Relaxed structures: Fm-3m PbSe(111) on P-62m CaAgAs(10-10)

2 cells of PbSe(111) on 1 of CaAgAs(10-10), with [1-10] along [0001]; the film is strained by −1.9% and −4.6% in the plane and +4.2% along its normal. The learned potential PET-MAD placed the film on the substrate, for up to three pairs of terminations. DFT then relaxed up to 6 Å on each side of the interface, with the rest of the substrate held and the rest of the film rigid, and the same atoms of each slab alone.

The interface (12 Ag, 12 As, 12 Ca, 14 Pb and 14 Se atoms), relaxed in r2SCAN+rVV10:
64
Lattice="4.2642 0 0 0 7.1804 0 0 0 64" pbc="T T F"
Ca 4.262 1.94 7.043
As 2.13 0.12 7.432
Ag 2.128 4.766 8.171
Ag 2.131 1.835 9.538
As 4.262 3.612 9.461
Ca 4.262 6.623 9.466
Ag 2.132 4.492 11.081
As 2.131 0.01 11.601
Ca 0 2.104 12.069
Ca 0 5.695 13.14
As 2.132 3.59 13.641
Ag 2.132 0.896 14.162
As 0 0 15.714
Ca 0 2.971 15.714
Ag 2.132 5.388 15.714
Ag 2.132 0.896 17.266
As 2.132 3.59 17.787
Ca 0 5.695 18.287
Ca 0 2.104 19.359
As 2.132 0 19.859
Ag 2.132 4.486 20.38
Ag 2.132 1.798 21.932
As 0 3.59 21.932
Ca 0 6.562 21.932
Ag 2.132 4.486 23.484
As 2.132 0 24.005
Ca 0 2.104 24.506
Ca 0.001 5.689 25.59
As 2.133 3.587 26.064
Ag 2.132 0.873 26.57
Ca 0.002 2.98 28.123
Ag 2.134 5.394 28.169
As 0.002 7.122 28.213
Ag 2.134 0.95 29.517
As 2.134 3.605 30.151
Ca 0.002 5.592 31.097
Pb 0.003 2.041 31.608
Se 2.135 7.126 32.607
Se 0.003 4.015 33.651
Pb 0.005 6.521 34.998
Pb 2.136 2.786 35.187
Se 2.136 5.232 36.778
Se 0.004 1.656 37.147
Pb 2.136 0.487 38.821
Pb 0.004 4.077 38.821
Se 2.136 2.88 40.669
Se 0.004 6.471 40.669
Pb 0.004 1.684 42.518
Pb 2.136 5.274 42.518
Se 2.136 0.487 44.366
Se 0.004 4.077 44.366
Pb 2.136 2.88 46.214
Pb 0.004 6.471 46.214
Se 0.004 1.684 48.062
Se 2.136 5.274 48.062
Pb 2.136 0.487 49.91
Pb 0.004 4.077 49.91
Se 2.138 2.944 51.717
Se 0.006 6.49 51.803
Pb 2.14 5.318 53.513
Pb 0.007 1.706 53.744
Se 2.14 0.586 55.439
Se 0.007 4.159 55.584
Pb 2.14 2.871 56.972

The strained slab of Fm-3m PbSe(111) alone (14 Pb and 14 Se atoms), relaxed in r2SCAN+rVV10:
28
Lattice="4.2642 0 0 0 7.1804 0 0 0 38.4" pbc="T T F"
Pb 0.007 1.691 6.681
Se 2.139 0.35 8.001
Se 0.005 4.014 8.167
Pb 2.137 2.849 9.851
Pb 0.005 6.415 10.08
Se 2.138 5.221 11.76
Se 0.005 1.632 11.862
Pb 2.137 0.476 13.653
Pb 0.005 4.066 13.653
Se 2.137 2.869 15.502
Se 0.005 6.459 15.502
Pb 0.005 1.672 17.35
Pb 2.137 5.263 17.35
Se 2.137 0.476 19.198
Se 0.005 4.066 19.198
Pb 2.137 2.869 21.046
Pb 0.005 6.459 21.046
Se 0.005 1.672 22.895
Se 2.137 5.263 22.895
Pb 2.137 0.476 24.743
Pb 0.005 4.066 24.743
Se 2.139 2.933 26.55
Se 0.008 6.479 26.635
Pb 2.142 5.306 28.345
Pb 0.008 1.694 28.576
Se 2.141 0.575 30.271
Se 0.008 4.147 30.416
Pb 2.141 2.86 31.804

The interface (12 Ag, 12 As, 12 Ca, 14 Pb and 14 Se atoms), relaxed in r2SCAN+rVV10:
64
Lattice="4.2642 0 0 0 7.1804 0 0 0 64" pbc="T T F"
As 0.001 0.005 7.059
Ca 4.263 2.899 7.147
Ag 2.132 5.588 7.315
Ag 2.127 0.902 8.608
As 2.132 3.571 9.061
Ca 4.263 5.732 9.66
Ca 4.263 2.072 10.703
As 2.131 7.178 11.225
Ag 2.132 4.486 11.713
Ag 2.132 1.798 13.264
As 0 3.59 13.264
Ca 0 6.562 13.264
Ag 2.132 4.486 14.816
As 2.132 0 15.337
Ca 0 2.104 15.838
Ca 0 5.695 16.909
As 2.132 3.59 17.41
Ag 2.132 0.896 17.931
As 0 0 19.483
Ca 0 2.971 19.483
Ag 2.132 5.388 19.483
Ag 2.132 0.896 21.035
As 2.132 3.59 21.555
Ca 0 5.695 22.056
Ca 0 2.104 23.128
As 2.132 0 23.628
Ag 2.132 4.486 24.149
Ag 2.133 1.805 25.688
As 0.001 3.594 25.677
Ca 0.001 6.564 25.702
Ag 2.132 4.529 27.195
As 2.133 0.017 27.777
Ca 0.001 2.123 28.228
Ca 0.001 5.791 29.433
As 2.133 3.672 29.76
Ag 2.135 1.021 30.37
Se 0.002 0.201 31.819
Pb 0.001 3.159 31.805
Se 2.131 4.625 33.657
Pb 4.263 6.198 34.754
Pb 2.134 2.237 35.196
Se 0.002 3.344 36.743
Se 2.134 6.844 37.081
Pb 0.002 0.878 38.771
Pb 2.134 4.468 38.771
Se 2.134 2.075 40.619
Se 0.002 5.665 40.619
Pb 0.002 3.272 42.467
Pb 2.134 6.862 42.467
Se 0.002 0.878 44.315
Se 2.134 4.468 44.315
Pb 2.134 2.075 46.164
Pb 0.002 5.665 46.164
Se 0.002 3.272 48.012
Se 2.134 6.862 48.012
Pb 0.002 0.878 49.86
Pb 2.134 4.468 49.86
Se 2.136 2.011 51.667
Se 0.005 5.646 51.752
Pb 2.139 6.818 53.462
Pb 0.005 3.249 53.694
Se 2.138 4.369 55.389
Se 0.005 0.797 55.534
Pb 2.138 2.084 56.922

The interface (12 Ag, 12 As, 12 Ca, 14 Pb and 14 Se atoms), relaxed in r2SCAN+rVV10:
64
Lattice="4.2642 0 0 0 7.1804 0 0 0 64" pbc="T T F"
Ag 2.128 1.228 6.966
As 2.134 3.754 7.195
Ca 0.002 5.638 7.562
Ca 4.261 2.271 8.792
As 2.131 7.157 9.237
Ag 2.128 4.495 9.79
Ag 2.133 1.818 11.316
Ca 4.263 6.577 11.296
As 4.264 3.613 11.371
Ag 2.132 4.486 12.845
As 2.132 0 13.367
Ca 0 2.104 13.867
Ca 0 5.695 14.939
As 2.132 3.59 15.439
Ag 2.132 0.896 15.96
As 0 0 17.512
Ca 0 2.971 17.512
Ag 2.132 5.388 17.512
Ag 2.132 0.896 19.064
As 2.132 3.59 19.585
Ca 0 5.695 20.085
Ca 0 2.104 21.157
As 2.132 0 21.658
Ag 2.132 4.486 22.179
Ag 2.132 1.798 23.73
As 0 3.59 23.73
Ca 0 6.562 23.73
Ag 2.132 4.486 25.282
As 2.132 0 25.78
Ca 0 2.107 26.312
Ca 0 5.676 27.337
As 2.132 3.58 27.896
Ag 2.132 0.922 28.337
As 4.263 0.02 29.846
Ag 2.132 5.429 29.823
Ca 4.263 3.016 30.079
Pb 2.131 0.419 31.953
Se 2.131 3.401 31.97
Se 4.263 6.22 33.786
Pb 2.131 4.616 34.85
Pb 4.262 1.439 35.313
Se 2.13 0.339 36.867
Se 4.262 4.006 37.189
Pb 2.13 2.794 38.878
Pb 4.262 6.384 38.878
Se 4.262 1.597 40.726
Se 2.13 5.188 40.726
Pb 2.13 0.401 42.575
Pb 4.262 3.991 42.575
Se 2.13 2.794 44.423
Se 4.262 6.384 44.423
Pb 4.262 1.597 46.271
Pb 2.13 5.188 46.271
Se 2.13 0.401 48.119
Se 4.262 3.991 48.119
Pb 2.13 2.794 49.968
Pb 4.262 6.384 49.968
Se 0 1.661 51.775
Se 2.133 5.207 51.86
Pb 0.003 4.035 53.569
Pb 2.133 0.423 53.801
Se 0.002 6.484 55.496
Se 2.133 2.876 55.641
Pb 0.002 1.589 57.029
